Relaxed point defects in RbScTeSe (R3m)

Each is one defect in a periodic cell, named by the atoms that it adds and removes. Nearby atoms may have rearranged, and its site needn't be the most stable one. Unless it was free, the lattice is the bulk crystal's, which may come from another functional.

Se in place of one Rb atom (Rb11Sc12Se13Te12, charge -2, atomic moments summing to 0.6 μB), loosely relaxed in r2SCAN+rVV10:
48
Lattice="-8.2817 2.3907 -8.139 -2.0704 -8.3675 -8.139 -10.3521 1.1954 8.139" pbc="T T T"
Te -12.407 -4.808 -13.38
Sc -10.358 -3.579 -11.785
Se -6.144 -5.992 -10.502
Se -12.397 -2.306 -10.455
Se -8.261 -2.325 -10.5
Se -10.357 -5.979 -10.355
Rb -3.935 -5.117 -8.117
Rb -16.988 -4.763 -8.127
Se -20.652 -4.738 -8.096
Rb -12.48 -4.699 -8.105
Rb -8.195 -4.734 -8.117
Rb -14.485 -1.193 -8.115
Rb -10.13 -0.804 -8.109
Rb -6.4 -0.849 -8.118
Te -8.165 -7.187 -5.568
Te -10.303 -3.487 -5.564
Te -14.595 -3.575 -5.548
Te -6.178 -3.569 -5.501
Te -12.393 0.012 -5.467
Te -18.696 -3.621 -5.278
Te -8.295 0.032 -5.245
Sc -10.327 -5.966 -3.956
Sc -14.486 -5.981 -3.9
Sc -12.458 -2.402 -3.837
Sc -4.116 -2.378 -3.825
Sc -14.517 1.166 -3.836
Sc -6.201 -5.962 -3.737
Sc -16.59 -2.406 -3.742
Sc -8.264 -2.386 -3.74
Sc -10.389 1.172 -3.624
Sc -6.21 1.187 -3.647
Se -12.4 -4.787 -2.648
Se -2.041 -1.179 -2.605
Se -16.555 2.409 -2.642
Se -8.309 -4.796 -2.409
Se -14.516 -1.211 -2.373
Se -10.403 -1.288 -2.309
Se -6.122 -1.217 -2.316
Se -12.526 2.392 -2.308
Rb -10.545 -3.962 0.012
Rb -12.52 -0.058 0.041
Rb -8.236 -0.094 0.032
Rb -3.693 -0.002 0.031
Te -10.351 1.192 2.505
Te -12.425 -2.459 2.645
Te -8.322 -2.481 2.591
Te -14.558 1.222 2.644
Sc -10.35 -1.19 4.243

Se in place of one Sc atom (Rb12Sc11Se13Te12, charge +1), loosely relaxed in r2SCAN+rVV10:
48
Lattice="-8.2817 2.3907 -8.139 -2.0704 -8.3675 -8.139 -10.3521 1.1954 8.139" pbc="T T T"
Sc -10.368 -3.611 -11.935
Se -10.367 -5.987 -10.529
Se -6.273 -5.973 -10.503
Se -12.373 -2.364 -10.512
Se -8.311 -2.447 -10.501
Rb -16.615 -4.758 -8.16
Rb -20.694 -4.775 -8.132
Rb -12.444 -4.774 -8.123
Rb -8.29 -4.785 -8.095
Rb -4.174 -4.776 -8.056
Rb -14.474 -1.186 -8.087
Rb -10.356 -1.181 -8.118
Rb -6.223 -1.229 -8.057
Te -4.201 -7.182 -5.47
Te -18.663 -3.605 -5.483
Te -14.516 -3.596 -5.466
Te -12.452 -0.018 -5.451
Te -8.321 -0.047 -5.47
Te -8.297 -7.161 -5.405
Te -10.354 -3.603 -5.405
Te -6.197 -3.576 -5.448
Se -10.34 -5.97 -4.193
Sc -16.61 -2.415 -3.79
Sc -4.094 -2.365 -3.793
Sc -10.391 1.174 -3.76
Sc -6.238 1.19 -3.795
Sc -14.547 -5.914 -3.689
Sc -6.15 -5.902 -3.696
Sc -12.525 -2.413 -3.685
Sc -8.19 -2.375 -3.695
Sc -14.564 1.116 -3.691
Se -12.548 -4.729 -2.353
Se -8.177 -4.722 -2.384
Se -10.364 -1.201 -2.378
Se -6.164 -1.17 -2.372
Se -2.066 -1.193 -2.368
Se -16.579 2.258 -2.355
Se -12.436 2.386 -2.38
Se -14.544 -1.224 -2.346
Rb -10.356 -3.642 -0.023
Rb -12.425 -0.001 -0.002
Rb -8.287 -0.023 0.014
Rb -4.133 -0.01 0.019
Te -12.369 -2.357 2.665
Te -8.305 -2.407 2.671
Te -14.438 1.22 2.665
Te -10.328 1.206 2.722
Sc -10.322 -1.277 4.452

Se in place of one Sc atom (Rb12Sc11Se13Te12, charge -1), loosely relaxed in r2SCAN+rVV10:
48
Lattice="-8.2817 2.3907 -8.139 -2.0704 -8.3675 -8.139 -10.3521 1.1954 8.139" pbc="T T T"
Te -12.432 -4.796 -13.56
Sc -10.36 -3.611 -11.885
Se -10.365 -5.986 -10.482
Se -6.28 -5.964 -10.486
Se -8.307 -2.455 -10.484
Se -12.341 -2.365 -10.45
Rb -16.634 -4.758 -8.17
Rb -10.323 -1.065 -8.13
Rb -12.39 -4.802 -8.024
Rb -8.331 -4.808 -8.04
Rb -4.235 -4.788 -8.035
Rb -6.264 -1.273 -8.035
Rb -14.409 -1.145 -8.038
Te -7.98 -7.277 -5.461
Te -18.666 -3.602 -5.466
Te -14.523 -3.592 -5.469
Te -10.297 -3.277 -5.46
Se -10.339 -5.975 -5.367
Te -6.207 -3.582 -5.395
Te -12.453 -0.018 -5.378
Te -8.297 -0.004 -5.419
Sc -16.621 -2.419 -3.78
Sc -4.107 -2.371 -3.771
Sc -6.236 1.201 -3.75
Sc -14.519 -5.913 -3.705
Sc -12.51 -2.447 -3.66
Sc -14.585 1.143 -3.66
Sc -10.381 1.176 -3.707
Sc -6.161 -5.899 -3.61
Sc -8.198 -2.393 -3.613
Se -14.579 -1.246 -2.356
Se -2.064 -1.191 -2.373
Se -12.594 -4.712 -2.334
Se -8.108 -4.684 -2.296
Se -10.36 -1.182 -2.297
Se -6.153 -1.138 -2.317
Se -16.587 2.205 -2.332
Se -12.412 2.376 -2.297
Rb -12.373 -7.141 -0.025
Rb -10.369 -3.657 -0.031
Rb -12.574 -0.091 -0.018
Rb -4.015 -0.041 0.001
Rb -8.286 0.038 0.113
Te -10.674 1.01 2.622
Te -12.413 -2.433 2.689
Te -8.306 -2.411 2.669
Te -14.525 1.218 2.689
Sc -10.311 -1.247 4.438

Se in place of one Sc atom (Rb12Sc11Se13Te12, charge -3), loosely relaxed in r2SCAN+rVV10:
48
Lattice="-8.2817 2.3907 -8.139 -2.0704 -8.3675 -8.139 -10.3521 1.1954 8.139" pbc="T T T"
Te -12.348 -4.815 -13.564
Sc -10.352 -3.611 -11.888
Se -10.347 -5.986 -10.464
Se -6.241 -5.968 -10.49
Se -8.273 -2.503 -10.466
Se -12.331 -2.358 -10.473
Rb -16.608 -4.768 -8.191
Rb -12.454 -4.733 -8.11
Rb -6.244 -1.317 -8.054
Rb -10.292 -1.048 -8.137
Rb -8.378 -4.869 -7.96
Rb -4.246 -4.783 -8.047
Rb -14.37 -1.127 -8.036
Se -10.972 -5.773 -5.489
Te -18.604 -3.588 -5.471
Te -14.49 -3.623 -5.487
Te -10.155 -3.149 -5.48
Te -7.981 -7.266 -5.44
Te -6.174 -3.577 -5.395
Te -12.396 -0.013 -5.387
Te -8.23 0.061 -5.419
Sc -16.58 -2.429 -3.785
Sc -4.112 -2.378 -3.759
Sc -14.516 1.232 -3.762
Sc -14.466 -5.954 -3.734
Sc -6.211 -5.975 -3.705
Sc -12.418 -2.457 -3.737
Sc -10.316 1.182 -3.725
Sc -6.212 1.203 -3.738
Sc -8.193 -2.392 -3.616
Se -14.526 -1.248 -2.414
Se -2.053 -1.195 -2.351
Se -12.591 -4.708 -2.31
Se -8.062 -4.667 -2.26
Se -10.311 -1.163 -2.277
Se -6.124 -1.119 -2.288
Se -16.578 2.173 -2.313
Se -12.391 2.367 -2.314
Rb -12.616 -0.112 -0.09
Rb -12.328 -7.13 -0.036
Rb -10.344 -3.636 -0.039
Rb -4.005 -0.008 0.055
Rb -8.258 0.111 0.194
Te -10.778 0.794 2.573
Te -12.433 -2.475 2.697
Te -8.283 -2.423 2.661
Te -14.546 1.213 2.684
Sc -10.286 -1.287 4.46

Se in place of one Sc atom (Rb12Sc11Se13Te12, charge -2, atomic moments summing to 0.6 μB), loosely relaxed in r2SCAN+rVV10:
48
Lattice="-8.2817 2.3907 -8.139 -2.0704 -8.3675 -8.139 -10.3521 1.1954 8.139" pbc="T T T"
Te -12.372 -4.798 -13.572
Sc -10.354 -3.607 -11.894
Se -10.353 -5.983 -10.475
Se -6.264 -5.958 -10.489
Se -8.283 -2.467 -10.482
Se -12.333 -2.366 -10.46
Rb -16.614 -4.759 -8.185
Rb -10.304 -1.061 -8.129
Rb -12.385 -4.787 -8.034
Rb -8.345 -4.826 -8.005
Rb -4.228 -4.786 -8.048
Rb -6.253 -1.286 -8.049
Rb -14.387 -1.141 -8.042
Te -7.962 -7.257 -5.457
Te -18.626 -3.589 -5.479
Te -14.51 -3.603 -5.484
Te -10.236 -3.235 -5.466
Se -10.599 -6.011 -5.416
Te -6.185 -3.583 -5.403
Te -12.418 -0.008 -5.389
Te -8.262 0.043 -5.431
Sc -16.602 -2.42 -3.791
Sc -4.107 -2.377 -3.768
Sc -6.227 1.2 -3.75
Sc -14.51 -5.914 -3.706
Sc -6.181 -5.939 -3.658
Sc -12.464 -2.436 -3.711
Sc -14.54 1.189 -3.717
Sc -10.343 1.192 -3.728
Sc -8.206 -2.389 -3.638
Se -14.547 -1.237 -2.388
Se -2.059 -1.188 -2.366
Se -12.59 -4.707 -2.339
Se -8.079 -4.67 -2.288
Se -10.341 -1.167 -2.299
Se -6.137 -1.133 -2.311
Se -16.578 2.196 -2.335
Se -12.39 2.376 -2.301
Rb -12.587 -0.093 -0.054
Rb -12.347 -7.134 -0.034
Rb -10.357 -3.654 -0.042
Rb -4.012 -0.023 0.023
Rb -8.263 0.054 0.129
Te -10.753 0.928 2.599
Te -12.416 -2.435 2.686
Te -8.29 -2.41 2.663
Te -14.524 1.218 2.689
Sc -10.297 -1.262 4.445

Te in place of one Rb atom (Rb11Sc12Se12Te13, charge +1), relaxed in r2SCAN+rVV10:
48
Lattice="-8.2817 2.3907 -8.139 -2.0704 -8.3675 -8.139 -10.3521 1.1954 8.139" pbc="T T T"
Sc -10.536 -3.515 -11.851
Se -8.261 -2.482 -10.66
Se -6.207 -5.948 -10.581
Se -10.385 -5.946 -10.517
Se -12.488 -2.322 -10.479
Rb -6.235 -1.222 -8.172
Rb -10.287 -1.135 -8.184
Rb -4.058 -4.959 -8.135
Rb -16.634 -4.757 -8.112
Rb -8.255 -4.788 -8.149
Rb -12.429 -4.743 -8.108
Te -7.666 1.991 -7.365
Te -8.271 -7.178 -5.52
Te -14.499 -3.579 -5.508
Te -10.291 -3.563 -5.52
Te -6.204 -3.576 -5.5
Te -18.838 -3.518 -5.506
Te -12.434 0.025 -5.483
Te -4.228 -7.138 -5.383
Te -8.424 0.122 -5.45
Sc -14.463 -5.995 -3.817
Sc -10.389 -6.031 -3.833
Sc -6.266 -5.957 -3.769
Sc -12.367 -2.414 -3.85
Sc -4.128 -2.339 -3.797
Sc -14.532 1.222 -3.834
Sc -8.229 -2.574 -3.746
Sc -16.355 -2.324 -3.717
Sc -6.2 1.203 -3.7
Sc -10.504 1.303 -3.697
Se -12.396 -4.801 -2.466
Se -10.269 -1.172 -2.502
Se -16.586 2.372 -2.486
Se -8.32 -4.798 -2.366
Se -14.419 -1.2 -2.374
Se -6.228 -1.17 -2.417
Se -2.035 -1.183 -2.441
Se -12.514 2.426 -2.342
Rb -10.438 -3.561 -0.042
Rb -6.225 -3.537 0.037
Rb -12.416 -0.006 0.023
Rb -8.272 -0.005 0.009
Rb -3.984 0.008 -0.003
Te -12.477 -2.373 2.645
Te -8.315 -2.45 2.626
Te -10.363 1.19 2.596
Te -14.569 1.238 2.657
Sc -10.37 -1.199 4.306

Te in place of one Rb atom (Rb11Sc12Se12Te13, charge +3), relaxed in r2SCAN+rVV10:
48
Lattice="-8.2817 2.3907 -8.139 -2.0704 -8.3675 -8.139 -10.3521 1.1954 8.139" pbc="T T T"
Te -10.412 -6.024 -14.951
Sc -10.362 -3.454 -11.873
Se -10.366 -5.985 -10.745
Se -6.227 -5.936 -10.598
Se -12.452 -2.407 -10.569
Se -8.255 -2.421 -10.599
Rb -16.611 -4.891 -8.168
Rb -8.323 -4.803 -8.171
Rb -10.36 -1.152 -8.232
Rb -12.375 -4.754 -8.13
Rb -14.463 -1.179 -8.094
Te -4.23 -7.055 -5.6
Te -18.641 -3.585 -5.607
Te -8.249 -0.152 -5.602
Te -8.22 -7.135 -5.48
Te -14.565 -3.579 -5.491
Te -6.236 -3.609 -5.465
Te -10.283 -3.546 -5.471
Te -12.386 0.023 -5.508
Sc -14.458 -5.994 -3.809
Sc -10.421 -6.023 -3.795
Sc -12.392 -2.435 -3.84
Sc -4.092 -2.364 -3.796
Sc -14.517 1.242 -3.842
Sc -16.356 -2.268 -3.658
Sc -10.46 1.133 -3.721
Sc -6.105 1.123 -3.73
Sc -6.372 -5.913 -3.629
Sc -8.295 -2.565 -3.618
Se -12.418 -4.8 -2.447
Se -10.327 -1.192 -2.416
Se -6.234 -1.213 -2.425
Se -2.03 -1.174 -2.433
Se -14.39 -1.137 -2.407
Se -16.574 2.401 -2.441
Se -12.408 2.41 -2.418
Se -8.342 -4.821 -2.287
Rb -14.458 -3.563 -0.094
Rb -16.526 0.012 -0.094
Rb -4.102 -0.022 -0.085
Rb -10.469 -3.576 -0.033
Rb -12.394 0.02 0.027
Rb -8.237 0.025 0.01
Te -8.314 -2.457 2.636
Te -12.432 -2.383 2.643
Te -14.501 1.183 2.643
Te -10.335 1.207 2.597
Sc -10.342 -1.154 4.33

Te in place of one Rb atom (Rb11Sc12Se12Te13, charge -1), loosely relaxed in r2SCAN+rVV10:
48
Lattice="-8.2817 2.3907 -8.139 -2.0704 -8.3675 -8.139 -10.3521 1.1954 8.139" pbc="T T T"
Te -12.462 -4.805 -13.46
Sc -10.477 -3.583 -11.804
Se -6.228 -5.961 -10.582
Se -8.278 -2.414 -10.581
Se -12.447 -2.34 -10.456
Se -10.386 -5.998 -10.403
Rb -16.601 -4.793 -8.154
Rb -3.997 -5.045 -8.126
Rb -12.471 -4.756 -8.106
Rb -8.223 -4.746 -8.132
Rb -14.504 -1.204 -8.1
Rb -10.204 -0.993 -8.119
Rb -6.369 -0.94 -8.127
Te -19.989 -4.359 -7.803
Te -8.243 -7.18 -5.542
Te -14.559 -3.579 -5.525
Te -6.189 -3.577 -5.505
Te -10.336 -3.545 -5.546
Te -12.41 0.001 -5.496
Te -18.835 -3.701 -5.367
Te -8.327 -0.026 -5.316
Sc -14.498 -5.988 -3.858
Sc -10.368 -5.984 -3.87
Sc -6.241 -5.972 -3.769
Sc -16.504 -2.356 -3.775
Sc -12.432 -2.405 -3.838
Sc -8.293 -2.424 -3.77
Sc -4.129 -2.381 -3.798
Sc -14.504 1.19 -3.839
Sc -6.268 1.082 -3.664
Sc -10.39 1.174 -3.7
Se -12.438 -4.774 -2.586
Se -16.56 2.374 -2.59
Se -2.036 -1.177 -2.481
Se -8.306 -4.8 -2.41
Se -14.529 -1.22 -2.389
Se -10.409 -1.241 -2.364
Se -12.49 2.363 -2.36
Se -6.184 -1.244 -2.314
Rb -10.373 -3.614 -0.013
Rb -12.523 -0.055 0.037
Rb -8.284 -0.056 0.032
Rb -3.891 0.024 0.017
Te -8.308 -2.449 2.613
Te -10.38 1.177 2.56
Te -12.454 -2.45 2.667
Te -14.557 1.202 2.666
Sc -10.363 -1.198 4.281

Te in place of one Rb atom (Rb11Sc12Se12Te13, charge -3), loosely relaxed in r2SCAN+rVV10:
48
Lattice="-8.2817 2.3907 -8.139 -2.0704 -8.3675 -8.139 -10.3521 1.1954 8.139" pbc="T T T"
Te -10.338 -5.957 -16.201
Te -12.403 -4.806 -13.361
Sc -10.354 -3.592 -11.774
Se -6.13 -5.999 -10.491
Se -8.263 -2.31 -10.485
Se -12.392 -2.299 -10.437
Se -10.355 -5.981 -10.322
Rb -3.947 -5.102 -8.127
Rb -16.989 -4.759 -8.133
Rb -12.485 -4.686 -8.102
Rb -8.181 -4.725 -8.119
Rb -14.487 -1.193 -8.117
Rb -6.393 -0.86 -8.123
Rb -10.13 -0.805 -8.114
Te -8.159 -7.181 -5.576
Te -14.604 -3.572 -5.559
Te -10.296 -3.482 -5.577
Te -6.177 -3.569 -5.51
Te -12.387 0.021 -5.48
Te -18.7 -3.628 -5.247
Te -8.284 0.037 -5.219
Sc -10.322 -5.963 -3.96
Sc -14.492 -5.98 -3.912
Sc -12.454 -2.388 -3.839
Sc -4.121 -2.38 -3.821
Sc -14.508 1.163 -3.839
Sc -6.188 -5.964 -3.732
Sc -16.614 -2.418 -3.741
Sc -8.264 -2.377 -3.738
Sc -10.378 1.18 -3.614
Sc -6.214 1.196 -3.634
Se -12.401 -4.769 -2.69
Se -2.047 -1.187 -2.657
Se -16.543 2.399 -2.684
Se -8.3 -4.793 -2.398
Se -14.52 -1.211 -2.372
Se -10.411 -1.29 -2.291
Se -6.117 -1.216 -2.3
Se -12.532 2.387 -2.289
Rb -10.54 -3.963 0.004
Rb -12.532 -0.065 0.046
Rb -8.228 -0.105 0.036
Rb -3.694 -0.003 0.022
Te -10.349 1.192 2.491
Te -12.428 -2.475 2.642
Te -8.322 -2.489 2.579
Te -14.57 1.226 2.642
Sc -10.351 -1.2 4.226

Te in place of one Rb atom (Rb11Sc12Se12Te13, charge +2, atomic moments summing to 0.6 μB), loosely relaxed in r2SCAN+rVV10:
48
Lattice="-8.2817 2.3907 -8.139 -2.0704 -8.3675 -8.139 -10.3521 1.1954 8.139" pbc="T T T"
Te -10.221 -5.898 -14.657
Sc -10.352 -3.512 -11.944
Se -10.347 -5.974 -10.74
Se -6.23 -5.974 -10.579
Se -12.419 -2.401 -10.581
Se -8.287 -2.408 -10.582
Rb -16.616 -4.895 -8.211
Rb -8.306 -4.795 -8.159
Rb -10.38 -1.115 -8.241
Rb -12.381 -4.747 -8.144
Rb -14.477 -1.191 -8.116
Te -18.314 -3.402 -5.585
Te -8.204 -7.164 -5.491
Te -4.369 -7.139 -5.548
Te -14.547 -3.584 -5.494
Te -6.227 -3.596 -5.479
Te -10.311 -3.521 -5.486
Te -8.363 -0.21 -5.549
Te -12.442 -0.012 -5.487
Sc -14.469 -5.996 -3.821
Sc -10.402 -6.009 -3.812
Sc -12.422 -2.433 -3.815
Sc -4.111 -2.377 -3.827
Sc -10.475 1.125 -3.757
Sc -14.528 1.222 -3.818
Sc -6.147 1.154 -3.801
Sc -6.329 -5.884 -3.662
Sc -8.26 -2.539 -3.662
Sc -16.388 -2.292 -3.61
Se -12.424 -4.814 -2.462
Se -2.047 -1.183 -2.48
Se -16.59 2.403 -2.46
Se -10.335 -1.197 -2.414
Se -6.218 -1.191 -2.441
Se -12.416 2.407 -2.414
Se -8.332 -4.811 -2.31
Se -14.42 -1.151 -2.341
Rb -14.47 -3.652 -0.061
Rb -10.476 -3.578 -0.073
Rb -4.083 -0.067 -0.101
Rb -16.605 0.052 -0.06
Rb -12.402 0.012 0.028
Rb -8.232 0.016 -0.005
Te -12.437 -2.411 2.61
Te -8.307 -2.44 2.646
Te -14.52 1.19 2.613
Te -10.329 1.207 2.582
Sc -10.353 -1.166 4.317

Te in place of one Rb atom (Rb11Sc12Se12Te13, charge -2, atomic moments summing to 0.6 μB), loosely relaxed in r2SCAN+rVV10:
48
Lattice="-8.2817 2.3907 -8.139 -2.0704 -8.3675 -8.139 -10.3521 1.1954 8.139" pbc="T T T"
Te -10.337 -5.955 -16.221
Te -12.419 -4.8 -13.377
Sc -10.356 -3.583 -11.788
Se -6.143 -5.993 -10.504
Se -12.399 -2.313 -10.458
Se -8.261 -2.324 -10.501
Se -10.357 -5.979 -10.352
Rb -3.969 -5.063 -8.12
Rb -16.933 -4.761 -8.128
Rb -12.476 -4.7 -8.103
Rb -8.198 -4.734 -8.117
Rb -14.484 -1.193 -8.115
Rb -10.163 -0.853 -8.113
Rb -6.372 -0.901 -8.118
Te -8.169 -7.186 -5.559
Te -10.303 -3.489 -5.559
Te -14.589 -3.575 -5.544
Te -6.183 -3.572 -5.505
Te -12.385 0.017 -5.475
Te -18.671 -3.608 -5.268
Te -8.294 0.017 -5.239
Sc -10.326 -5.964 -3.953
Sc -14.488 -5.981 -3.901
Sc -12.454 -2.389 -3.839
Sc -4.126 -2.385 -3.83
Sc -14.504 1.162 -3.839
Sc -6.205 -5.958 -3.733
Sc -16.582 -2.402 -3.737
Sc -8.264 -2.394 -3.736
Sc -10.386 1.176 -3.626
Sc -6.212 1.191 -3.648
Se -12.4 -4.77 -2.656
Se -16.538 2.4 -2.656
Se -2.059 -1.19 -2.62
Se -8.309 -4.797 -2.401
Se -14.51 -1.207 -2.371
Se -10.401 -1.281 -2.311
Se -6.129 -1.215 -2.32
Se -12.52 2.392 -2.309
Rb -10.516 -3.915 0.009
Rb -12.516 -0.054 0.044
Rb -8.236 -0.09 0.034
Rb -3.751 -0.006 0.024
Te -10.348 1.193 2.507
Te -12.426 -2.463 2.646
Te -8.319 -2.476 2.596
Te -14.561 1.222 2.648
Sc -10.352 -1.192 4.24

Te in place of one Sc atom (Rb12Sc11Se12Te13, charge +1), loosely relaxed in r2SCAN+rVV10:
48
Lattice="-8.2817 2.3907 -8.139 -2.0704 -8.3675 -8.139 -10.3521 1.1954 8.139" pbc="T T T"
Sc -10.355 -3.609 -11.935
Se -10.353 -5.984 -10.53
Se -6.251 -5.967 -10.513
Se -12.377 -2.368 -10.517
Se -8.295 -2.435 -10.513
Rb -20.689 -4.774 -8.131
Rb -16.586 -4.77 -8.146
Rb -12.427 -4.776 -8.126
Rb -8.287 -4.786 -8.111
Rb -4.178 -4.771 -8.072
Rb -14.458 -1.179 -8.085
Rb -10.34 -1.162 -8.142
Rb -6.219 -1.241 -8.072
Te -8.225 -7.194 -5.462
Te -4.157 -7.182 -5.477
Te -18.642 -3.595 -5.487
Te -14.504 -3.593 -5.473
Te -6.196 -3.583 -5.452
Te -10.343 -3.529 -5.465
Te -12.427 -0.008 -5.464
Te -8.296 -0.015 -5.474
Te -10.342 -5.972 -4.002
Sc -16.593 -2.408 -3.803
Sc -4.107 -2.374 -3.795
Sc -10.365 1.185 -3.763
Sc -6.224 1.197 -3.796
Sc -14.563 -5.939 -3.73
Sc -6.13 -5.932 -3.722
Sc -12.494 -2.386 -3.725
Sc -8.199 -2.351 -3.724
Sc -14.519 1.127 -3.725
Se -12.547 -4.73 -2.352
Se -8.162 -4.716 -2.367
Se -14.52 -1.215 -2.371
Se -10.351 -1.199 -2.384
Se -6.169 -1.175 -2.377
Se -2.061 -1.194 -2.388
Se -16.579 2.253 -2.354
Se -12.423 2.39 -2.383
Rb -10.349 -3.615 -0.007
Rb -12.439 -0.011 -0.017
Rb -8.278 -0.012 0.014
Rb -4.103 -0.012 -0.005
Te -12.399 -2.385 2.652
Te -8.288 -2.398 2.663
Te -14.469 1.204 2.652
Te -10.386 1.172 2.674
Sc -10.353 -1.283 4.405

Te in place of one Sc atom (Rb12Sc11Se12Te13, charge -1), relaxed in r2SCAN+rVV10:
48
Lattice="-8.2817 2.3907 -8.139 -2.0704 -8.3675 -8.139 -10.3521 1.1954 8.139" pbc="T T T"
Te -12.304 -4.828 -13.649
Sc -10.336 -3.61 -11.941
Se -12.381 -2.404 -10.552
Se -10.36 -5.977 -10.513
Se -6.36 -5.946 -10.509
Se -8.29 -2.411 -10.521
Rb -16.562 -4.804 -8.178
Rb -12.429 -4.765 -8.091
Rb -10.314 -1.246 -8.124
Rb -6.238 -1.22 -8.071
Rb -14.414 -1.129 -8.09
Rb -8.368 -4.786 -8.033
Rb -4.432 -4.663 -7.962
Te -7.905 -7.369 -5.74
Te -18.623 -3.607 -5.503
Te -14.549 -3.56 -5.492
Te -12.339 -0.1 -5.466
Te -8.293 -0.008 -5.487
Te -6.271 -3.544 -5.413
Te -10.397 -3.608 -5.306
Sc -6.141 -6.05 -3.884
Sc -14.432 1.198 -3.915
Sc -16.605 -2.373 -3.796
Sc -4.113 -2.405 -3.804
Sc -10.327 1.162 -3.765
Sc -6.236 1.194 -3.792
Te -10.311 -5.987 -3.657
Sc -14.598 -5.869 -3.694
Sc -12.583 -2.385 -3.661
Sc -8.263 -2.368 -3.7
Se -8.048 -4.747 -2.352
Se -6.169 -1.174 -2.377
Se -2.037 -1.242 -2.428
Se -14.571 -1.096 -2.391
Se -16.515 2.18 -2.389
Se -12.385 2.368 -2.41
Se -10.346 -1.181 -2.325
Se -13.001 -4.495 -2.167
Rb -12.332 -7.1 -0.135
Rb -10.414 -3.716 -0.123
Rb -3.901 -0.088 -0.093
Rb -12.4 0.005 0.033
Rb -8.262 0.031 0.074
Te -12.396 -2.404 2.625
Te -8.318 -2.418 2.595
Te -14.486 1.203 2.662
Te -10.341 1.274 2.789
Sc -10.325 -1.235 4.348

Te in place of one Sc atom (Rb12Sc11Se12Te13, charge -3), loosely relaxed in r2SCAN+rVV10:
48
Lattice="-8.2817 2.3907 -8.139 -2.0704 -8.3675 -8.139 -10.3521 1.1954 8.139" pbc="T T T"
Sc -10.419 -3.601 -11.923
Se -6.271 -5.959 -10.564
Se -8.332 -2.438 -10.557
Se -10.37 -5.975 -10.509
Se -12.432 -2.407 -10.505
Rb -12.409 -4.789 -8.077
Rb -8.351 -4.819 -8.091
Rb -4.334 -4.747 -8.085
Rb -6.269 -1.375 -8.055
Rb -10.313 -1.155 -8.139
Rb -16.44 -4.942 -7.926
Rb -14.222 -1.031 -7.945
Te -8.197 -7.353 -5.735
Te -18.652 -3.572 -5.494
Te -14.506 -3.559 -5.501
Te -10.349 -3.526 -5.491
Te -8.29 0.147 -5.549
Te -4.203 -7.142 -5.439
Te -6.294 -3.629 -5.441
Te -12.348 0.021 -5.418
Sc -8.368 -2.236 -3.92
Sc -14.535 1.211 -3.86
Sc -14.439 -5.971 -3.824
Sc -4.199 -2.45 -3.768
Sc -16.601 -2.389 -3.797
Sc -12.419 -2.446 -3.789
Sc -6.208 1.213 -3.804
Sc -10.372 1.264 -3.772
Sc -6.62 -6.034 -3.699
Te -9.507 -6.165 -2.548
Se -14.525 -1.189 -2.438
Se -2.07 -1.233 -2.448
Se -10.382 -1.149 -2.402
Se -6.172 -1.095 -2.408
Se -12.434 2.356 -2.354
Se -12.765 -4.627 -2.313
Se -16.659 1.939 -2.348
Se -7.859 -4.129 -2.161
Rb -12.304 -7.08 -0.144
Rb -10.409 -3.657 -0.081
Rb -3.96 -0.021 -0.062
Rb -12.479 -0.072 0.004
Rb -8.333 -0.052 -0.002
Te -12.497 -2.456 2.622
Te -8.327 -2.454 2.577
Te -10.391 1.17 2.627
Te -14.537 1.118 2.685
Sc -10.404 -1.194 4.229

Te in place of one Sc atom (Rb12Sc11Se12Te13, charge -2, atomic moments summing to 0.6 μB), relaxed in r2SCAN+rVV10:
48
Lattice="-8.2817 2.3907 -8.139 -2.0704 -8.3675 -8.139 -10.3521 1.1954 8.139" pbc="T T T"
Sc -10.41 -3.601 -11.925
Se -6.271 -5.958 -10.561
Se -8.334 -2.436 -10.555
Se -10.371 -5.969 -10.511
Se -12.424 -2.402 -10.509
Rb -12.403 -4.789 -8.059
Rb -8.352 -4.808 -8.094
Rb -4.318 -4.755 -8.087
Rb -10.326 -1.155 -8.134
Rb -16.535 -4.843 -8.03
Rb -6.27 -1.382 -8.038
Rb -14.254 -1.055 -7.961
Te -8.187 -7.32 -5.601
Te -18.664 -3.563 -5.511
Te -14.52 -3.574 -5.509
Te -10.349 -3.511 -5.487
Te -8.295 0.14 -5.544
Te -4.199 -7.156 -5.442
Te -6.293 -3.632 -5.43
Te -12.374 0.04 -5.428
Sc -8.362 -2.222 -3.903
Sc -14.435 -5.973 -3.824
Sc -12.424 -2.461 -3.79
Sc -16.611 -2.397 -3.804
Sc -4.2 -2.417 -3.788
Sc -14.515 1.139 -3.774
Sc -10.362 1.243 -3.759
Sc -6.211 1.224 -3.809
Sc -6.424 -6.024 -3.659
Te -9.471 -6.221 -2.886
Se -14.522 -1.218 -2.415
Se -2.088 -1.227 -2.44
Se -10.379 -1.148 -2.397
Se -6.189 -1.1 -2.409
Se -12.713 -4.65 -2.312
Se -16.659 1.943 -2.316
Se -12.412 2.346 -2.324
Se -7.899 -4.211 -2.181
Rb -12.368 -7.1 -0.116
Rb -10.415 -3.624 -0.07
Rb -4.01 -0.004 -0.067
Rb -12.473 -0.065 0.029
Rb -8.326 -0.03 0.012
Te -12.508 -2.452 2.627
Te -8.31 -2.433 2.605
Te -10.376 1.167 2.642
Te -14.537 1.166 2.659
Sc -10.426 -1.206 4.239
